Relaxed surfaces of Ta5Ru6Rh (Immm)

Miller indices refer to the conventional cell with roughly a = 4.2 Å, b = 6.8 Å, c = 12.6 Å. A slab's termination, or an adsorbate's site, needn't be the most stable one. Unless it was free, the lattice is the bulk crystal's, which may come from another functional.

A (123) slab (5 Rh, 30 Ru and 25 Ta atoms), relaxed in PBEsol:
60
Lattice="7.4835 0 0 0.7502 10.8474 0 0 0 24.2494" pbc="T T F"
Ta 5 6.653 7.469
Ta 2.474 8.407 7.55
Ru 5.055 4.107 7.637
Ta 7.572 4.838 7.632
Ru 7.29 2.256 7.697
Ta 7.484 10.353 7.663
Ru 1.942 0.159 7.775
Rh 4.67 1.298 7.78
Ru 2.508 5.735 7.803
Ru 7.546 7.501 7.825
Ru 5.069 9.221 7.761
Ta 2.589 2.969 7.878
Ta 0.679 1.114 9.745
Ta 5.648 2.864 9.716
Ru 6.141 5.654 9.732
Ru 3.851 7.461 9.685
Ru 1.4 9.246 9.785
Ta 3.914 10.117 9.799
Ru 0.948 3.778 9.894
Ta 6.377 8.271 9.918
Ru 5.706 0.056 10.007
Rh 3.627 4.682 9.963
Ta 1.407 6.489 10.045
Ru 3.279 1.856 10.106
Ru 1.881 0.03 11.976
Ru 6.942 1.81 12.004
Ta 6.931 4.48 11.965
Ta 4.445 6.283 11.961
Ta 1.967 2.635 12.125
Rh 2.342 8.058 12.125
Ru 4.958 9.023 12.064
Ru 4.476 3.459 12.246
Ru 7.211 7.094 12.186
Ta 4.487 0.789 12.285
Ru 2.053 5.239 12.274
Ta 7.723 9.833 12.288
Ru 0.655 3.413 14.143
Ru 5.712 5.213 14.243
Ta 3.278 9.627 14.204
Rh 0.307 0.587 14.287
Ta 5.791 7.845 14.331
Ru 2.986 1.491 14.356
Ta 5.77 2.405 14.533
Ta 3.255 4.155 14.504
Ta 0.771 5.999 14.451
Ru 3.285 6.87 14.464
Ru 6.028 10.462 14.517
Ru 0.833 8.656 14.565
Ta 1.346 2.3 16.372
Ru 4.622 8.615 16.425
Ru 2.177 10.381 16.447
Rh 6.748 3.971 16.469
Ru 1.992 5.11 16.474
Ru 7.099 6.895 16.489
Ta 3.847 0.431 16.617
Ru 6.363 1.162 16.612
Ru 4.128 3.013 16.552
Ta 4.684 5.763 16.587
Ta 2.211 7.71 16.7
Ta 7.168 9.464 16.781

A (112) slab (8 Rh, 48 Ru and 40 Ta atoms), relaxed in PBEsol:
96
Lattice="8.0454 0 0 -3.6121 14.5246 0 0 0 27.3932" pbc="T T F"
Rh 3.421 8.345 7.746
Ru 4.932 5.869 7.898
Ru 3.134 13.038 7.898
Ta 6.177 3.469 8.339
Ru -1.922 8.567 8.338
Ta 4.332 10.647 8.293
Ru -0.151 1.29 8.354
Ta -0.715 6.276 8.524
Ta -2.554 13.47 8.555
Ta 0.5 9.096 8.747
Ta 2.197 1.84 8.83
Ru 0.675 4.073 8.92
Ru -1.113 11.308 8.91
Ta 3.245 4.678 9.299
Ta 1.424 11.932 9.346
Ru 1.68 6.847 9.374
Ru -0.149 14.104 9.407
Ta 6.169 0.22 9.877
Ru 4.546 2.355 9.865
Ta 4.405 7.494 9.917
Ru 2.727 9.625 9.973
Ru 5.821 4.998 10.375
Ru 3.982 12.248 10.42
Rh 7.311 2.601 10.647
Rh 5.543 9.881 10.677
Ru 0.83 0.381 10.769
Ru -0.928 7.647 10.752
Ru 1.98 2.987 11.187
Ru 0.177 10.233 11.165
Ta 0.409 5.135 11.274
Ta -1.403 12.385 11.263
Ta 3.287 0.707 11.649
Ta 1.502 7.967 11.66
Ru 3.096 5.802 11.756
Ru 1.282 13.094 11.76
Ta 4.344 3.579 12.123
Ta 2.496 10.873 12.183
Ru 5.748 1.313 12.478
Ru 3.949 8.591 12.49
Ta 5.542 6.455 12.553
Ta 3.738 13.711 12.562
Ru 6.784 4.034 12.984
Ru 4.97 11.302 13.009
Ta 0.418 2.018 13.067
Ta -1.391 9.289 13.064
Ru -0.034 6.789 13.465
Ru -1.841 14.039 13.473
Rh 1.506 4.449 13.696
Rh -0.275 11.708 13.697
Ru 3.073 2.118 13.921
Ru 1.266 9.368 13.929
Ta 2.623 6.868 14.329
Ta 0.814 14.139 14.326
Ru 4.307 4.855 14.384
Ru 2.493 12.124 14.41
Ta 5.539 2.447 14.831
Ta 3.735 9.703 14.84
Ru 7.141 0.32 14.915
Ru 5.328 7.567 14.903
Ta -1.264 5.285 15.211
Ta -3.112 12.578 15.271
Ru -0.051 3.063 15.633
Ru -1.864 10.355 15.637
Ta 1.556 0.926 15.744
Ta -0.27 8.19 15.734
Ta 2.635 3.772 16.13
Ta 0.823 11.023 16.119
Ru 1.055 5.925 16.229
Ru -0.749 13.171 16.206
Ru 4.014 1.252 16.624
Ru 2.16 8.51 16.642
Rh 3.734 6.276 16.716
Rh 1.966 13.557 16.746
Ru 5.295 3.909 16.974
Ru 3.456 11.16 17.018
Ru -1.496 6.532 17.42
Ta 6.72 1.413 17.517
Ta 4.872 8.664 17.476
Ru -3.314 13.803 17.528
Ru 1.381 2.053 17.986
Ta -0.192 4.226 18.047
Ru -0.448 9.311 18.019
Ta -2.013 11.48 18.095
Ru 2.345 4.85 18.483
Ru 0.557 12.084 18.474
Ta 0.732 7.062 18.646
Ta -0.966 14.318 18.563
Ta 3.786 2.688 18.838
Ta 1.947 9.881 18.869
Ru 4.995 0.343 19.039
Ta 4.945 5.511 19.101
Ru 3.154 7.59 19.055
Ta 3.1 12.688 19.055
Ru 6.143 3.12 19.495
Ru 4.345 10.289 19.495
Rh 5.856 7.813 19.647

A (100) slab (5 Rh, 30 Ru and 25 Ta atoms), relaxed in PBEsol:
60
Lattice="6.848 0 0 0 12.6208 0 0 0 23.3459" pbc="T T F"
Ta 0 2.254 7.391
Ta 3.424 6.31 7.368
Ta 0 10.367 7.391
Ru 1.49 0 7.525
Ru 5.358 0 7.525
Ta 3.424 1.798 7.59
Ru 1.855 4.1 7.58
Ru 4.993 4.1 7.58
Rh 0 6.31 7.625
Ru 1.855 8.52 7.58
Ru 4.993 8.52 7.58
Ta 3.424 10.823 7.59
Ta 0 0 9.541
Rh 3.424 0 9.531
Ta 0 4.528 9.503
Ru 1.985 6.31 9.543
Ru 4.863 6.31 9.543
Ta 0 8.093 9.503
Ru 1.559 2.105 9.582
Ru 5.289 2.105 9.582
Ta 3.424 4.035 9.552
Ta 3.424 8.585 9.552
Ru 1.559 10.516 9.582
Ru 5.289 10.516 9.582
Ru 1.511 0 11.673
Ru 5.337 0 11.673
Ta 3.424 1.781 11.673
Ta 0 2.296 11.673
Ru 1.813 4.201 11.673
Ru 5.035 4.201 11.673
Rh 0 6.31 11.673
Ta 3.424 6.31 11.673
Ru 1.813 8.42 11.673
Ru 5.035 8.42 11.673
Ta 0 10.325 11.673
Ta 3.424 10.84 11.673
Ta 0 0 13.805
Rh 3.424 0 13.815
Ru 1.559 2.105 13.764
Ru 5.289 2.105 13.764
Ta 3.424 4.035 13.794
Ta 0 4.528 13.843
Ru 1.985 6.31 13.803
Ru 4.863 6.31 13.803
Ta 0 8.093 13.843
Ta 3.424 8.585 13.794
Ru 1.559 10.516 13.764
Ru 5.289 10.516 13.764
Rh 0 6.31 15.721
Ru 1.49 0 15.821
Ru 5.358 0 15.821
Ta 3.424 1.798 15.756
Ru 1.855 4.1 15.766
Ru 4.993 4.1 15.766
Ru 1.855 8.52 15.766
Ru 4.993 8.52 15.766
Ta 3.424 10.823 15.756
Ta 0 2.254 15.955
Ta 3.424 6.31 15.977
Ta 0 10.367 15.955

A (011) slab (4 Rh, 24 Ru and 20 Ta atoms), relaxed in PBEsol:
48
Lattice="7.4835 0 0 -2.383 8.1028 0 0 0 26.938" pbc="T T F"
Rh 1.737 0.567 7.876
Ru 4.577 1.365 8.158
Ru 3.368 5.389 8.285
Ta -1.722 6.261 8.547
Ta -0.349 1.934 8.58
Ru 1.897 3.009 9.106
Ru 0.686 6.646 9.217
Ta 4.573 3.523 9.364
Ta 3.186 7.576 9.4
Ta 3.039 0.947 10.143
Ru -0.557 4.221 10.08
Ru 0.496 0.101 10.203
Ta 2.097 5.014 10.606
Ru 5.663 1.67 10.93
Ru 4.577 5.703 10.954
Ta 0.707 2.421 11.491
Ta -0.466 6.447 11.577
Ru 3.318 3.055 11.771
Ru 2.049 7.338 11.775
Ta 5.648 3.844 12.62
Ta 4.437 7.911 12.656
Ru 2.118 0.63 12.812
Ru 0.857 4.656 12.918
Rh 3.474 5.423 13.433
Rh 4.734 1.393 13.505
Ru -0.133 2.16 14.02
Ru -1.393 6.186 14.126
Ta 2.56 2.971 14.318
Ta 1.388 7.008 14.282
Ru 4.89 3.761 15.167
Ru 3.776 7.581 15.163
Ta 1.191 0.369 15.361
Ta 0.018 4.394 15.447
Ru 3.631 1.113 15.984
Ru 2.545 5.146 16.008
Ta 6.111 1.802 16.332
Ru 0.228 6.714 16.735
Ta 5.169 5.869 16.795
Ru 1.282 2.594 16.858
Ta 2.639 7.343 17.538
Ta 3.635 3.293 17.574
Ru 0.039 0.17 17.721
Ru 6.311 3.807 17.832
Ta 2.446 0.555 18.391
Ta 1.074 4.882 18.358
Ru 4.84 1.427 18.653
Ru 3.631 5.451 18.78
Rh -1.013 6.249 19.062
